Relaxed structures from a DFT study of an adlayer of C6H6 on Si/Ti-terminated Ti5Si3(0001)

They can include metastable forms and reference structures, such as a clean host or a free molecule. Learned potentials proposed many of the starting structures, and made any amorphous part.

A slab (C18H18Si36Ti54, net moment 1.3 μB), relaxed in rev-vdW-DF2 with the first 48 atoms held:
126
Lattice="12.894 0 0 -6.447 11.1665 0 0 0 25" pbc="T T F"
Si 6.447 0.807 6
Si 2.525 1.458 6
Si 10.369 1.458 6
Ti 0 1.858 6
Ti 4.838 2.793 6
Ti 8.056 2.793 6
Si 0 4.529 6
Si 3.922 5.18 6
Si 8.972 5.18 6
Ti 6.447 5.58 6
Ti -1.609 6.515 6
Ti 1.609 6.515 6
Si 6.447 8.251 6
Si -2.525 8.902 6
Si 2.525 8.902 6
Ti 0 9.303 6
Ti -4.838 10.237 6
Ti 4.838 10.237 6
Ti 4.298 0 7.276
Ti 8.596 0 7.276
Ti -2.149 3.722 7.276
Ti 2.149 3.722 7.276
Ti -4.298 7.444 7.276
Ti 4.298 7.444 7.276
Ti 1.609 0.929 8.552
Ti 11.285 0.929 8.552
Ti 6.447 1.864 8.552
Si 3.922 2.264 8.552
Si 8.972 2.264 8.552
Si 0 2.915 8.552
Ti 4.838 4.651 8.552
Ti 8.056 4.651 8.552
Ti 0 5.586 8.552
Si -2.525 5.987 8.552
Si 2.525 5.987 8.552
Si 6.447 6.637 8.552
Ti -1.609 8.373 8.552
Ti 1.609 8.373 8.552
Ti 6.447 9.308 8.552
Si -3.922 9.709 8.552
Si 3.922 9.709 8.552
Si 0 10.36 8.552
Ti 4.298 0 9.829
Ti 8.596 0 9.829
Ti -2.149 3.722 9.829
Ti 2.149 3.722 9.829
Ti -4.298 7.444 9.829
Ti 4.298 7.444 9.829
Ti 0 1.838 11.015
Ti 4.855 2.803 11.015
Ti 8.038 2.804 11.015
Ti 6.447 5.56 11.015
Ti -1.592 6.525 11.015
Ti 1.591 6.526 11.015
Ti 0 9.282 11.015
Ti -4.856 10.248 11.014
Ti 4.855 10.247 11.015
Si 6.447 0.776 11.147
Si 2.552 1.473 11.148
Si 10.342 1.474 11.148
Si 0 4.498 11.147
Si 3.895 5.196 11.148
Si 8.999 5.196 11.148
Si 6.447 8.22 11.148
Si -2.552 8.918 11.147
Si 2.552 8.918 11.147
Ti 4.298 0 12.495
Ti 8.596 0 12.495
Ti -2.149 3.722 12.495
Ti 2.149 3.722 12.495
Ti -4.298 7.445 12.495
Ti 4.298 7.445 12.495
Si 3.85 2.222 13.519
Si 9.045 2.223 13.52
Si 0 2.999 13.52
Si -2.597 5.945 13.519
Si 2.598 5.945 13.52
Si 6.447 6.721 13.519
Si -3.85 9.667 13.52
Si 3.85 9.667 13.52
Si 0 10.443 13.52
Ti 11.424 0.849 13.622
Ti 1.473 0.851 13.624
Ti 6.447 2.022 13.624
Ti 4.977 4.57 13.621
Ti 7.92 4.573 13.624
Ti 0 5.744 13.624
Ti -1.47 8.293 13.622
Ti 1.473 8.295 13.624
Ti 6.447 9.465 13.624
C 0 1.427 15.733
C 5.213 3.007 15.735
C 7.683 3.008 15.736
C 6.448 5.147 15.738
C -1.234 6.73 15.735
C 1.236 6.73 15.736
C 0.001 8.87 15.738
C -5.211 10.454 15.74
C 5.212 10.453 15.735
C 1.254 0.724 15.814
C 11.64 0.724 15.812
C 6.448 2.273 15.813
C 5.194 4.445 15.813
C 7.701 4.445 15.814
C 0.001 5.995 15.814
C -1.253 8.167 15.813
C 1.254 8.167 15.814
C 6.448 9.719 15.815
H -0.001 2.471 16.055
H 4.308 2.486 16.056
H 8.588 2.486 16.058
H -2.139 6.208 16.056
H 2.141 6.209 16.059
H 6.447 6.192 16.059
H -4.307 9.932 16.062
H 0 9.914 16.059
H 4.308 9.931 16.057
H 2.136 1.234 16.208
H 10.757 1.234 16.206
H 6.448 1.254 16.207
H 0.002 4.976 16.208
H 4.31 4.954 16.204
H 8.585 4.955 16.207
H -2.137 8.677 16.205
H 2.138 8.677 16.207
H 6.448 8.699 16.206

A slab (C18H18Si36Ti54, net moment 1.2 μB), relaxed in rev-vdW-DF2 with the first 48 atoms held:
126
Lattice="12.894 0 0 -6.447 11.1665 0 0 0 25" pbc="T T F"
Si 6.447 0.807 6
Si 2.525 1.458 6
Si 10.369 1.458 6
Ti 0 1.858 6
Ti 4.838 2.793 6
Ti 8.056 2.793 6
Si 0 4.529 6
Si 3.922 5.18 6
Si 8.972 5.18 6
Ti 6.447 5.58 6
Ti -1.609 6.515 6
Ti 1.609 6.515 6
Si 6.447 8.251 6
Si -2.525 8.902 6
Si 2.525 8.902 6
Ti 0 9.303 6
Ti -4.838 10.237 6
Ti 4.838 10.237 6
Ti 4.298 0 7.276
Ti 8.596 0 7.276
Ti -2.149 3.722 7.276
Ti 2.149 3.722 7.276
Ti -4.298 7.444 7.276
Ti 4.298 7.444 7.276
Ti 1.609 0.929 8.552
Ti 11.285 0.929 8.552
Ti 6.447 1.864 8.552
Si 3.922 2.264 8.552
Si 8.972 2.264 8.552
Si 0 2.915 8.552
Ti 4.838 4.651 8.552
Ti 8.056 4.651 8.552
Ti 0 5.586 8.552
Si -2.525 5.987 8.552
Si 2.525 5.987 8.552
Si 6.447 6.637 8.552
Ti -1.609 8.373 8.552
Ti 1.609 8.373 8.552
Ti 6.447 9.308 8.552
Si -3.922 9.709 8.552
Si 3.922 9.709 8.552
Si 0 10.36 8.552
Ti 4.298 0 9.829
Ti 8.596 0 9.829
Ti -2.149 3.722 9.829
Ti 2.149 3.722 9.829
Ti -4.298 7.444 9.829
Ti 4.298 7.444 9.829
Ti -0.013 1.826 11.025
Ti 6.434 5.548 11.024
Ti -0.013 9.27 11.025
Si 2.544 1.466 11.075
Si 10.321 1.461 11.137
Ti 4.878 2.805 11.113
Ti 8.008 2.79 11.063
Si 3.874 5.183 11.137
Si 8.992 5.188 11.074
Ti -1.569 6.527 11.113
Ti 1.562 6.512 11.064
Si -2.573 8.905 11.137
Si 2.545 8.91 11.074
Ti -4.885 10.235 11.064
Ti 4.878 10.25 11.114
Si 6.442 0.741 11.176
Si -0.005 4.463 11.176
Si 6.442 8.185 11.175
Ti 2.152 3.669 12.521
Ti 10.68 3.68 12.485
Ti 4.233 7.402 12.485
Ti 8.599 7.391 12.521
Ti -2.214 11.123 12.485
Ti 2.152 11.112 12.522
Ti 1.452 0.852 13.372
Ti 7.899 4.574 13.371
Ti 1.452 8.296 13.371
Si -0.045 2.949 13.51
Si 6.402 6.67 13.51
Si -0.044 10.393 13.51
Ti 11.324 0.865 13.567
Si 3.848 2.166 13.598
Si 8.967 2.199 13.557
Ti 4.878 4.586 13.566
Si -2.599 5.889 13.599
Si 2.521 5.921 13.558
Ti -1.57 8.309 13.566
Si -3.927 9.643 13.558
Si 3.849 9.611 13.6
Ti 6.413 1.848 13.68
Ti -0.034 5.57 13.68
Ti 6.413 9.292 13.679
C 0.251 0.249 15.324
C 6.694 3.965 15.322
C 0.248 7.69 15.323
H 1.068 1.001 15.464
H 7.511 4.717 15.463
H 1.065 8.441 15.462
C 4.708 2.112 15.657
C -1.738 5.838 15.658
C 4.711 9.563 15.658
C 11.844 0.747 15.818
C 7.086 2.63 15.804
C 5.393 4.463 15.817
C 0.64 6.354 15.804
C -1.052 8.188 15.817
C -5.804 10.08 15.803
C 6.072 1.686 15.949
C 4.38 3.532 15.908
C -0.374 5.411 15.95
C -2.066 7.257 15.908
C 6.075 9.136 15.948
C 4.383 10.983 15.909
H 3.944 1.388 15.954
H -2.503 5.114 15.956
H 3.947 8.84 15.958
H 11.722 1.782 16.141
H 5.271 5.497 16.142
H -1.174 9.222 16.141
H 8.094 2.462 16.183
H 1.648 6.186 16.183
H -4.797 9.91 16.182
H 9.83 0.076 16.26
H 6.263 0.686 16.339
H 3.379 3.791 16.258
H -0.184 4.411 16.34
H -3.066 7.516 16.259
H 6.266 8.136 16.337

A slab (C18H18Si36Ti54, net moment 1.4 μB), relaxed in rev-vdW-DF2 with the first 48 atoms held:
126
Lattice="12.894 0 0 -6.447 11.1665 0 0 0 25" pbc="T T F"
Si 6.447 0.807 6
Si 2.525 1.458 6
Si 10.369 1.458 6
Ti 0 1.858 6
Ti 4.838 2.793 6
Ti 8.056 2.793 6
Si 0 4.529 6
Si 3.922 5.18 6
Si 8.972 5.18 6
Ti 6.447 5.58 6
Ti -1.609 6.515 6
Ti 1.609 6.515 6
Si 6.447 8.251 6
Si -2.525 8.902 6
Si 2.525 8.902 6
Ti 0 9.303 6
Ti -4.838 10.237 6
Ti 4.838 10.237 6
Ti 4.298 0 7.276
Ti 8.596 0 7.276
Ti -2.149 3.722 7.276
Ti 2.149 3.722 7.276
Ti -4.298 7.444 7.276
Ti 4.298 7.444 7.276
Ti 1.609 0.929 8.552
Ti 11.285 0.929 8.552
Ti 6.447 1.864 8.552
Si 3.922 2.264 8.552
Si 8.972 2.264 8.552
Si 0 2.915 8.552
Ti 4.838 4.651 8.552
Ti 8.056 4.651 8.552
Ti 0 5.586 8.552
Si -2.525 5.987 8.552
Si 2.525 5.987 8.552
Si 6.447 6.637 8.552
Ti -1.609 8.373 8.552
Ti 1.609 8.373 8.552
Ti 6.447 9.308 8.552
Si -3.922 9.709 8.552
Si 3.922 9.709 8.552
Si 0 10.36 8.552
Ti 4.298 0 9.829
Ti 8.596 0 9.829
Ti -2.149 3.722 9.829
Ti 2.149 3.722 9.829
Ti -4.298 7.444 9.829
Ti 4.298 7.444 9.829
Ti 0 1.834 11.022
Ti -1.596 6.531 11.014
Ti 1.595 6.531 11.012
Ti -0.001 9.277 11.014
Ti -4.848 10.258 11.011
Ti 4.846 10.257 11.012
Si 6.447 0.769 11.077
Si 2.555 1.48 11.14
Si 10.337 1.481 11.142
Ti 4.87 2.811 11.061
Ti 8.025 2.809 11.058
Ti 6.447 5.567 11.077
Si 6.447 8.24 11.126
Si 0 4.498 11.151
Si 3.891 5.2 11.163
Si 9.001 5.2 11.164
Si -2.554 8.929 11.157
Si 2.551 8.928 11.155
Ti 4.317 0.042 12.502
Ti 8.575 0.038 12.501
Ti 2.152 3.717 12.501
Ti 10.743 3.72 12.5
Ti -4.31 7.464 12.49
Ti 4.308 7.465 12.488
Ti 6.451 1.904 13.408
Si 0 3.016 13.527
Si -2.606 5.954 13.504
Si 2.604 5.955 13.503
Si 6.445 6.773 13.545
Si -3.837 9.69 13.5
Si 3.838 9.689 13.501
Si -0.001 10.419 13.536
Ti 1.489 0.874 13.628
Ti 11.409 0.871 13.626
Si 3.874 2.268 13.565
Si 9.026 2.264 13.556
Ti 4.92 4.627 13.65
Ti 7.967 4.619 13.649
Ti -0.001 5.773 13.614
Ti -1.476 8.297 13.626
Ti 1.475 8.298 13.626
Ti 6.447 9.535 13.587
C 6.469 3.136 15.395
H 6.488 2.022 15.503
C 6.427 5.812 15.599
C 0 1.467 15.743
C -1.237 6.738 15.727
C 1.233 6.737 15.729
C -0.001 8.878 15.749
C -5.211 10.495 15.716
C 5.212 10.494 15.713
C 1.252 0.763 15.815
C 11.643 0.762 15.813
C 5.207 3.725 15.849
C -0.002 6.002 15.804
C -1.255 8.175 15.816
C 1.253 8.175 15.816
C 6.448 9.754 15.779
C 7.71 3.763 15.858
C 5.178 5.11 15.921
C 7.696 5.147 15.926
H 6.41 6.87 15.879
H -2.139 6.211 16.045
H 2.135 6.21 16.047
H -4.307 9.971 16.037
H 4.308 9.97 16.034
H 0 2.51 16.069
H -0.001 9.92 16.079
H 2.142 1.273 16.191
H 10.752 1.272 16.188
H 4.401 3.094 16.222
H 8.538 3.157 16.223
H -0.002 4.981 16.193
H -2.139 8.684 16.208
H 2.137 8.683 16.209
H 6.448 8.761 16.235
H 4.328 5.669 16.313
H 8.53 5.734 16.311

A slab (C18H18Si36Ti54, net moment 1.2 μB), relaxed in rev-vdW-DF2 with the first 48 atoms held:
126
Lattice="12.894 0 0 -6.447 11.1665 0 0 0 25" pbc="T T F"
Si 6.447 0.807 6
Si 2.525 1.458 6
Si 10.369 1.458 6
Ti 0 1.858 6
Ti 4.838 2.793 6
Ti 8.056 2.793 6
Si 0 4.529 6
Si 3.922 5.18 6
Si 8.972 5.18 6
Ti 6.447 5.58 6
Ti -1.609 6.515 6
Ti 1.609 6.515 6
Si 6.447 8.251 6
Si -2.525 8.902 6
Si 2.525 8.902 6
Ti 0 9.303 6
Ti -4.838 10.237 6
Ti 4.838 10.237 6
Ti 4.298 0 7.276
Ti 8.596 0 7.276
Ti -2.149 3.722 7.276
Ti 2.149 3.722 7.276
Ti -4.298 7.444 7.276
Ti 4.298 7.444 7.276
Ti 1.609 0.929 8.552
Ti 11.285 0.929 8.552
Ti 6.447 1.864 8.552
Si 3.922 2.264 8.552
Si 8.972 2.264 8.552
Si 0 2.915 8.552
Ti 4.838 4.651 8.552
Ti 8.056 4.651 8.552
Ti 0 5.586 8.552
Si -2.525 5.987 8.552
Si 2.525 5.987 8.552
Si 6.447 6.637 8.552
Ti -1.609 8.373 8.552
Ti 1.609 8.373 8.552
Ti 6.447 9.308 8.552
Si -3.922 9.709 8.552
Si 3.922 9.709 8.552
Si 0 10.36 8.552
Ti 4.298 0 9.829
Ti 8.596 0 9.829
Ti -2.149 3.722 9.829
Ti 2.149 3.722 9.829
Ti -4.298 7.444 9.829
Ti 4.298 7.444 9.829
Ti 8.045 2.812 11.028
Ti -1.611 6.535 11.032
Ti -4.847 10.267 11.028
Si 6.445 0.784 11.071
Si 10.34 1.492 11.142
Ti 0.01 1.816 11.113
Ti 4.874 2.845 11.061
Si -0.005 4.507 11.075
Si 8.988 5.209 11.134
Ti 6.434 5.543 11.111
Ti 1.564 6.564 11.057
Si 6.45 8.232 11.075
Si 2.56 8.945 11.144
Ti -0.008 9.259 11.113
Ti 4.869 10.278 11.061
Si 2.579 1.5 11.172
Si 3.859 5.227 11.18
Si -2.569 8.935 11.166
Ti 4.347 0.041 12.531
Ti 8.591 0.055 12.477
Ti -2.16 3.772 12.477
Ti 2.095 3.772 12.53
Ti 4.305 7.53 12.483
Ti 8.556 7.462 12.521
Ti 6.452 2.031 13.37
Ti -0.037 5.761 13.371
Ti 6.49 9.486 13.37
Si 3.852 2.296 13.532
Si 9.009 2.287 13.537
Si -2.586 5.992 13.539
Si 2.579 6.036 13.534
Si -3.849 9.713 13.512
Ti 1.546 0.915 13.575
Si -0.045 3.027 13.602
Ti 7.96 4.634 13.557
Si 6.402 6.752 13.602
Ti -1.531 8.347 13.568
Si 3.885 9.764 13.558
Si 0.042 10.463 13.611
Ti 11.295 0.977 13.674
Ti 4.829 4.695 13.687
Ti 1.619 8.429 13.682
C 6.498 3.382 15.317
C -0.095 7.104 15.318
C 6.567 10.825 15.322
H 6.721 2.293 15.455
H -0.346 6.023 15.462
H 6.822 9.746 15.465
C -0.531 2.299 15.66
C 5.936 6.034 15.656
C 0.548 9.745 15.661
C 1.183 0.55 15.824
C 5.154 3.729 15.806
C 7.597 4.237 15.813
C 1.266 7.417 15.782
C -1.163 7.992 15.82
C 5.203 11.136 15.783
C 11.323 1.316 15.94
C 0.866 1.889 15.915
C 7.323 5.584 15.907
C 1.589 8.765 15.944
C -0.851 9.331 15.912
H -0.791 3.318 15.962
C 4.869 5.085 15.953
H 5.711 7.061 15.959
H 0.803 10.765 15.966
H 2.147 0.152 16.145
H 8.544 3.806 16.14
H -2.125 7.59 16.141
H 4.49 2.95 16.179
H 1.904 6.62 16.163
H 4.568 10.34 16.171
H 10.358 1.635 16.334
H 1.581 2.635 16.269
H 8.061 6.307 16.26
H -1.569 10.073 16.265
H 3.922 5.436 16.362
H 2.546 9.084 16.355

A slab (C24H24Si36Ti54, net moment 0.7 μB), relaxed in rev-vdW-DF2 with the first 48 atoms held:
138
Lattice="12.894 0 0 -6.447 11.1665 0 0 0 25" pbc="T T F"
Si 6.447 0.807 6
Si 2.525 1.458 6
Si 10.369 1.458 6
Ti 0 1.858 6
Ti 4.838 2.793 6
Ti 8.056 2.793 6
Si 0 4.529 6
Si 3.922 5.18 6
Si 8.972 5.18 6
Ti 6.447 5.58 6
Ti -1.609 6.515 6
Ti 1.609 6.515 6
Si 6.447 8.251 6
Si -2.525 8.902 6
Si 2.525 8.902 6
Ti 0 9.303 6
Ti -4.838 10.237 6
Ti 4.838 10.237 6
Ti 4.298 0 7.276
Ti 8.596 0 7.276
Ti -2.149 3.722 7.276
Ti 2.149 3.722 7.276
Ti -4.298 7.444 7.276
Ti 4.298 7.444 7.276
Ti 1.609 0.929 8.552
Ti 11.285 0.929 8.552
Ti 6.447 1.864 8.552
Si 3.922 2.264 8.552
Si 8.972 2.264 8.552
Si 0 2.915 8.552
Ti 4.838 4.651 8.552
Ti 8.056 4.651 8.552
Ti 0 5.586 8.552
Si -2.525 5.987 8.552
Si 2.525 5.987 8.552
Si 6.447 6.637 8.552
Ti -1.609 8.373 8.552
Ti 1.609 8.373 8.552
Ti 6.447 9.308 8.552
Si -3.922 9.709 8.552
Si 3.922 9.709 8.552
Si 0 10.36 8.552
Ti 4.298 0 9.829
Ti 8.596 0 9.829
Ti -2.149 3.722 9.829
Ti 2.149 3.722 9.829
Ti -4.298 7.444 9.829
Ti 4.298 7.444 9.829
Ti 0 1.825 11.03
Ti 4.868 2.809 11.008
Ti 8.039 2.804 11.015
Ti 6.45 5.545 11.008
Ti -4.873 10.258 11.033
Ti 4.87 10.256 11.023
Si 6.451 0.791 11.109
Si -0.001 4.495 11.127
Si 3.902 5.191 11.11
Si 8.992 5.187 11.112
Ti -1.587 6.531 11.077
Ti 1.579 6.534 11.099
Si -2.564 8.925 11.098
Si 2.556 8.921 11.128
Ti -0.001 9.279 11.085
Si 2.572 1.484 11.175
Si 10.332 1.479 11.158
Si 6.448 8.197 11.171
Ti -2.158 3.771 12.516
Ti 2.159 3.787 12.519
Ti -4.246 7.4 12.507
Ti 4.249 7.401 12.516
Ti -2.077 11.145 12.511
Ti 2.094 11.152 12.515
Ti -1.568 8.349 13.437
Ti 11.436 0.842 13.505
Si 3.852 2.221 13.486
Si 9.07 2.207 13.52
Si -0.002 2.929 13.527
Si 6.452 6.72 13.485
Si -3.869 9.68 13.507
Si 3.911 9.705 13.509
Ti 1.538 0.851 13.589
Ti 6.455 2.028 13.625
Ti 4.981 4.57 13.616
Ti 7.927 4.565 13.62
Ti 0 5.55 13.57
Ti 1.648 8.391 13.566
Ti 6.478 9.406 13.585
Si -2.496 6.001 13.685
Si 2.499 6.004 13.71
Si 0.001 10.323 13.705
C -6.414 11.137 15.281
H 11.952 0.532 15.484
C 5.21 3.029 15.738
C 6.45 5.163 15.73
C 1.208 0.715 15.809
H 1.15 1.809 15.837
C 6.442 2.292 15.824
C 7.68 3.02 15.758
C 5.196 4.464 15.81
C 7.699 4.456 15.817
H 5.445 9.248 15.849
C 6.421 9.746 15.81
H 0.202 6.178 15.867
H 1.049 8.433 15.918
H 4.298 2.508 16.037
H 6.448 6.214 16.026
H 8.589 2.499 16.07
H 6.428 1.268 16.205
H 4.308 4.987 16.174
H 8.596 4.974 16.162
H 1.563 10.831 16.259
C 2.237 0.082 16.509
H 1.838 4.424 16.541
C -0.124 5.325 16.492
C 1.943 8.724 16.502
C 7.484 9.174 16.512
H -2.156 6.03 16.626
C 2.191 10.078 16.74
H 3.082 0.688 16.849
C -4.249 9.887 16.827
C 0.811 4.374 16.911
C -1.443 5.266 16.948
H 2.554 6.691 16.893
H 7.375 8.142 16.859
C 2.756 7.746 17.081
H -3.423 9.411 17.355
C 3.254 10.457 17.561
H 9.903 0.349 17.739
C 0.419 3.357 17.784
C -1.838 4.236 17.801
C 3.816 8.126 17.905
H 1.145 2.618 18.127
C 4.063 9.48 18.145
C -0.907 3.281 18.215
H 10.023 4.182 18.153
H 4.452 7.364 18.361
H 4.9 9.776 18.781
H -1.212 2.48 18.892

A slab (C24H24Si36Ti54, net moment 0.8 μB), relaxed in rev-vdW-DF2 with the first 48 atoms held:
138
Lattice="12.894 0 0 -6.447 11.1665 0 0 0 25" pbc="T T F"
Si 6.447 0.807 6
Si 2.525 1.458 6
Si 10.369 1.458 6
Ti 0 1.858 6
Ti 4.838 2.793 6
Ti 8.056 2.793 6
Si 0 4.529 6
Si 3.922 5.18 6
Si 8.972 5.18 6
Ti 6.447 5.58 6
Ti -1.609 6.515 6
Ti 1.609 6.515 6
Si 6.447 8.251 6
Si -2.525 8.902 6
Si 2.525 8.902 6
Ti 0 9.303 6
Ti -4.838 10.237 6
Ti 4.838 10.237 6
Ti 4.298 0 7.276
Ti 8.596 0 7.276
Ti -2.149 3.722 7.276
Ti 2.149 3.722 7.276
Ti -4.298 7.444 7.276
Ti 4.298 7.444 7.276
Ti 1.609 0.929 8.552
Ti 11.285 0.929 8.552
Ti 6.447 1.864 8.552
Si 3.922 2.264 8.552
Si 8.972 2.264 8.552
Si 0 2.915 8.552
Ti 4.838 4.651 8.552
Ti 8.056 4.651 8.552
Ti 0 5.586 8.552
Si -2.525 5.987 8.552
Si 2.525 5.987 8.552
Si 6.447 6.637 8.552
Ti -1.609 8.373 8.552
Ti 1.609 8.373 8.552
Ti 6.447 9.308 8.552
Si -3.922 9.709 8.552
Si 3.922 9.709 8.552
Si 0 10.36 8.552
Ti 4.298 0 9.829
Ti 8.596 0 9.829
Ti -2.149 3.722 9.829
Ti 2.149 3.722 9.829
Ti -4.298 7.444 9.829
Ti 4.298 7.444 9.829
Ti 0 1.825 11.03
Ti 4.868 2.809 11.008
Ti 8.039 2.805 11.015
Ti 6.45 5.545 11.007
Ti -4.873 10.258 11.033
Ti 4.87 10.256 11.023
Si 6.451 0.791 11.108
Si -0.001 4.495 11.128
Si 3.903 5.191 11.11
Si 8.992 5.187 11.112
Ti -1.587 6.531 11.077
Ti 1.579 6.534 11.099
Si -2.564 8.925 11.098
Si 2.556 8.921 11.128
Ti -0.001 9.279 11.085
Si 2.572 1.484 11.175
Si 10.331 1.479 11.158
Si 6.448 8.197 11.171
Ti -2.158 3.771 12.516
Ti 2.159 3.787 12.519
Ti -4.246 7.4 12.507
Ti 4.249 7.401 12.516
Ti -2.077 11.144 12.511
Ti 2.093 11.151 12.515
Ti -1.568 8.349 13.437
Ti 11.436 0.842 13.505
Si 3.852 2.221 13.486
Si 9.07 2.207 13.52
Si -0.002 2.928 13.527
Si 6.452 6.72 13.485
Si -3.869 9.68 13.507
Si 3.911 9.705 13.509
Ti 1.538 0.85 13.589
Ti 6.455 2.028 13.625
Ti 4.982 4.57 13.616
Ti 7.927 4.565 13.62
Ti 0 5.549 13.571
Ti 1.648 8.391 13.565
Ti 6.478 9.406 13.585
Si -2.496 6 13.685
Si 2.499 6.004 13.71
Si 0.001 10.323 13.706
C -6.415 11.137 15.281
H 11.951 0.533 15.483
C 5.21 3.028 15.737
C 6.45 5.162 15.73
C 1.208 0.715 15.809
H 1.15 1.809 15.837
C 6.443 2.291 15.824
C 7.68 3.019 15.758
C 5.196 4.464 15.81
C 7.698 4.455 15.816
H 5.445 9.248 15.85
C 6.421 9.746 15.81
H 0.2 6.185 15.862
H 1.053 8.441 15.921
H 4.298 2.507 16.037
H 6.448 6.213 16.026
H 8.589 2.498 16.07
H 6.429 1.267 16.205
H 4.308 4.987 16.174
H 8.596 4.974 16.162
H 1.578 10.837 16.258
C 2.236 0.082 16.51
H 1.843 4.438 16.535
C -0.123 5.33 16.486
C 1.946 8.729 16.506
C 7.483 9.174 16.512
H -2.157 6.026 16.621
C 2.201 10.082 16.741
H 3.082 0.688 16.85
C -4.25 9.887 16.828
C 0.816 4.382 16.904
C -1.442 5.265 16.942
H 2.547 6.694 16.903
H 7.374 8.142 16.86
C 2.754 7.748 17.089
H -3.424 9.41 17.356
C 3.265 10.457 17.562
H 9.92 0.349 17.739
C 0.429 3.364 17.778
C -1.833 4.232 17.795
C 3.815 8.124 17.913
H 1.159 2.629 18.122
H 10.029 4.173 18.146
C -0.897 3.281 18.209
C 4.069 9.478 18.15
H 4.447 7.36 18.372
H 4.907 9.771 18.786
H -1.198 2.479 18.886

A slab (C24H24Si36Ti54, net moment 2 μB), relaxed in rev-vdW-DF2 with the first 48 atoms held:
138
Lattice="12.894 0 0 -6.447 11.1665 0 0 0 25" pbc="T T F"
Si 6.447 0.807 6
Si 2.525 1.458 6
Si 10.369 1.458 6
Ti 0 1.858 6
Ti 4.838 2.793 6
Ti 8.056 2.793 6
Si 0 4.529 6
Si 3.922 5.18 6
Si 8.972 5.18 6
Ti 6.447 5.58 6
Ti -1.609 6.515 6
Ti 1.609 6.515 6
Si 6.447 8.251 6
Si -2.525 8.902 6
Si 2.525 8.902 6
Ti 0 9.303 6
Ti -4.838 10.237 6
Ti 4.838 10.237 6
Ti 4.298 0 7.276
Ti 8.596 0 7.276
Ti -2.149 3.722 7.276
Ti 2.149 3.722 7.276
Ti -4.298 7.444 7.276
Ti 4.298 7.444 7.276
Ti 1.609 0.929 8.552
Ti 11.285 0.929 8.552
Ti 6.447 1.864 8.552
Si 3.922 2.264 8.552
Si 8.972 2.264 8.552
Si 0 2.915 8.552
Ti 4.838 4.651 8.552
Ti 8.056 4.651 8.552
Ti 0 5.586 8.552
Si -2.525 5.987 8.552
Si 2.525 5.987 8.552
Si 6.447 6.637 8.552
Ti -1.609 8.373 8.552
Ti 1.609 8.373 8.552
Ti 6.447 9.308 8.552
Si -3.922 9.709 8.552
Si 3.922 9.709 8.552
Si 0 10.36 8.552
Ti 4.298 0 9.829
Ti 8.596 0 9.829
Ti -2.149 3.722 9.829
Ti 2.149 3.722 9.829
Ti -4.298 7.444 9.829
Ti 4.298 7.444 9.829
Ti 0.001 1.819 11.024
Ti 4.854 2.809 11.021
Ti 8.029 2.814 11.018
Ti -4.863 10.257 11.028
Ti 4.872 10.261 11.045
Si 6.445 0.794 11.087
Si -0.001 4.495 11.138
Si 3.892 5.196 11.105
Si 8.996 5.197 11.105
Ti 6.443 5.523 11.074
Ti -1.581 6.537 11.091
Ti 1.581 6.537 11.077
Si -2.557 8.92 11.106
Si 2.564 8.924 11.095
Ti 0.001 9.284 11.082
Si 2.569 1.485 11.169
Si 10.318 1.49 11.194
Si 6.448 8.199 11.164
Ti -2.16 3.8 12.52
Ti 2.154 3.788 12.513
Ti -4.262 7.416 12.518
Ti 4.264 7.416 12.515
Ti -2.086 11.136 12.505
Ti 2.081 11.138 12.507
Si 3.794 2.181 13.45
Si 9.06 2.206 13.447
Ti 1.568 8.373 13.445
Ti 1.455 0.843 13.5
Ti 6.438 2.048 13.489
Si 0.002 2.937 13.512
Si 6.446 6.677 13.529
Ti -1.599 8.399 13.504
Si -3.9 9.707 13.524
Si 3.879 9.69 13.536
Ti 11.357 0.86 13.605
Ti 4.847 4.578 13.589
Ti 8.041 4.608 13.616
Ti -0.002 5.551 13.604
Ti 6.425 9.416 13.597
Si -2.5 6.03 13.706
Si 2.497 6.022 13.679
Si 0 10.363 13.73
C 6.438 11.163 15.285
H 0.962 0.572 15.472
C 5.749 3.1 15.46
C 7.212 3.162 15.501
H 5.291 2.137 15.726
C 11.714 0.748 15.819
H 11.765 1.844 15.829
H 7.739 2.263 15.842
C 4.976 4.267 15.824
C 7.846 4.421 15.831
C 7.062 5.592 15.85
H 0.034 6.423 15.829
C 6.514 9.784 15.848
C 5.613 5.509 15.882
H 7.493 9.292 15.886
H 3.923 4.155 16.087
H 5.039 6.399 16.136
H 7.533 6.535 16.134
H 8.882 4.433 16.171
C 0.069 5.482 16.411
C 10.694 0.126 16.54
H -2.075 5.307 16.524
H 2.219 5.471 16.501
C 5.475 9.236 16.604
H -1.828 7.818 16.655
H -3.454 9.699 16.669
C -1.119 4.877 16.83
C 1.302 4.965 16.814
H 9.847 0.74 16.864
C -1.496 8.825 16.925
C -2.412 9.879 16.939
C 4.307 9.942 16.902
H 5.613 8.232 17.012
H 3.73 0.819 17.297
H 0.555 8.231 17.273
C -0.162 9.055 17.278
C -1.997 11.162 17.297
H 3.499 9.473 17.463
C -1.072 3.733 17.626
C 1.35 3.815 17.602
C 0.251 10.336 17.642
C 5.781 0.224 17.65
H 6.106 1.227 17.938
H 2.312 3.403 17.915
H 1.291 10.517 17.921
C 0.163 3.195 17.998
H 10.897 3.255 17.954
H 0.198 2.289 18.607
